Relaxed surfaces of Zr11Al3Bi2Cs2 (I4/mmm)

Miller indices refer to the conventional cell with roughly a = 4.4 Å, c = 54.8 Å. A slab's termination, or an adsorbate's site, needn't be the most stable one. Unless it was free, the lattice is the bulk crystal's, which may come from another functional.

A (001) slab (3 Al, 2 Bi, 2 Cs and 11 Zr atoms), relaxed in r2SCAN:
18
Lattice="4.4122 0 0 0 4.4122 0 0 0 37.9065" pbc="T T F"
Cs 0 0 8.254
Bi 2.206 2.206 10.278
Zr 2.206 0 12.466
Zr 0 2.206 12.466
Zr 0 0 14.613
Al 2.206 2.206 14.569
Zr 2.206 0 16.797
Zr 0 2.206 16.797
Zr 0 0 18.953
Al 2.206 2.206 18.953
Zr 2.206 0 21.11
Zr 0 2.206 21.11
Zr 0 0 23.294
Al 2.206 2.206 23.337
Zr 2.206 0 25.441
Zr 0 2.206 25.441
Bi 2.206 2.206 27.628
Cs 0 0 29.653

A (001) slab with Cs2 beyond the crystal's formula (6 Al, 4 Bi, 6 Cs and 22 Zr atoms), relaxed in r2SCAN:
38
Lattice="6.2398 0 0 0 6.2398 0 0 0 49.615" pbc="T T F"
Cs 0 0 9.152
Cs 3.12 0 14.04
Cs 0 3.12 14.04
Bi 0 0 16.125
Bi 3.12 3.12 16.129
Zr 1.559 1.559 18.313
Zr 4.681 1.559 18.313
Zr 1.559 4.681 18.313
Zr 4.681 4.681 18.313
Al 0 0 20.423
Al 3.12 3.12 20.423
Zr 3.12 0 20.465
Zr 0 3.12 20.465
Zr 1.56 1.56 22.65
Zr 4.68 1.56 22.65
Zr 1.56 4.68 22.65
Zr 4.68 4.68 22.65
Al 0 0 24.807
Zr 3.12 0 24.807
Zr 0 3.12 24.807
Al 3.12 3.12 24.807
Zr 1.56 1.56 26.965
Zr 4.68 1.56 26.965
Zr 1.56 4.68 26.965
Zr 4.68 4.68 26.965
Zr 3.12 0 29.15
Zr 0 3.12 29.15
Al 0 0 29.192
Al 3.12 3.12 29.192
Zr 1.559 1.559 31.301
Zr 4.681 1.559 31.301
Zr 1.559 4.681 31.301
Zr 4.681 4.681 31.301
Bi 0 0 33.49
Bi 3.12 3.12 33.486
Cs 3.12 0 35.575
Cs 0 3.12 35.575
Cs 0 0 40.463

A (001) slab with Cs4 beyond the crystal's formula (6 Al, 4 Bi, 8 Cs and 22 Zr atoms), relaxed in r2SCAN:
40
Lattice="4.4122 0 0 0 8.8245 0 0 0 49.615" pbc="T T F"
Cs 2.47 4.412 7.324
Cs 0.23 0 9.418
Cs 2.206 2.224 14.046
Cs 2.206 6.601 14.046
Bi 4.411 0 16.124
Bi 4.411 4.412 16.132
Zr 2.205 0 18.314
Zr 4.41 2.206 18.315
Zr 2.205 4.412 18.32
Zr 4.41 6.619 18.315
Al 4.41 0 20.423
Al 4.41 4.412 20.425
Zr 2.204 2.205 20.466
Zr 2.204 6.619 20.466
Zr 2.203 0 22.649
Zr 2.203 4.412 22.649
Zr 4.409 2.206 22.651
Zr 4.409 6.618 22.651
Al 4.41 0 24.808
Zr 2.204 2.206 24.807
Al 4.41 4.412 24.808
Zr 2.204 6.618 24.807
Zr 2.203 0 26.966
Zr 4.409 2.206 26.964
Zr 2.203 4.412 26.967
Zr 4.409 6.618 26.964
Zr 2.203 2.205 29.15
Zr 2.203 6.619 29.15
Al 4.409 0 29.192
Al 4.409 4.412 29.191
Zr 2.203 0 31.301
Zr 4.409 2.206 31.301
Zr 2.203 4.412 31.296
Zr 4.409 6.619 31.301
Bi 4.409 0 33.491
Bi 4.409 4.412 33.483
Cs 2.202 2.224 35.57
Cs 2.202 6.601 35.57
Cs 4.231 0 40.195
Cs 1.988 4.412 42.285
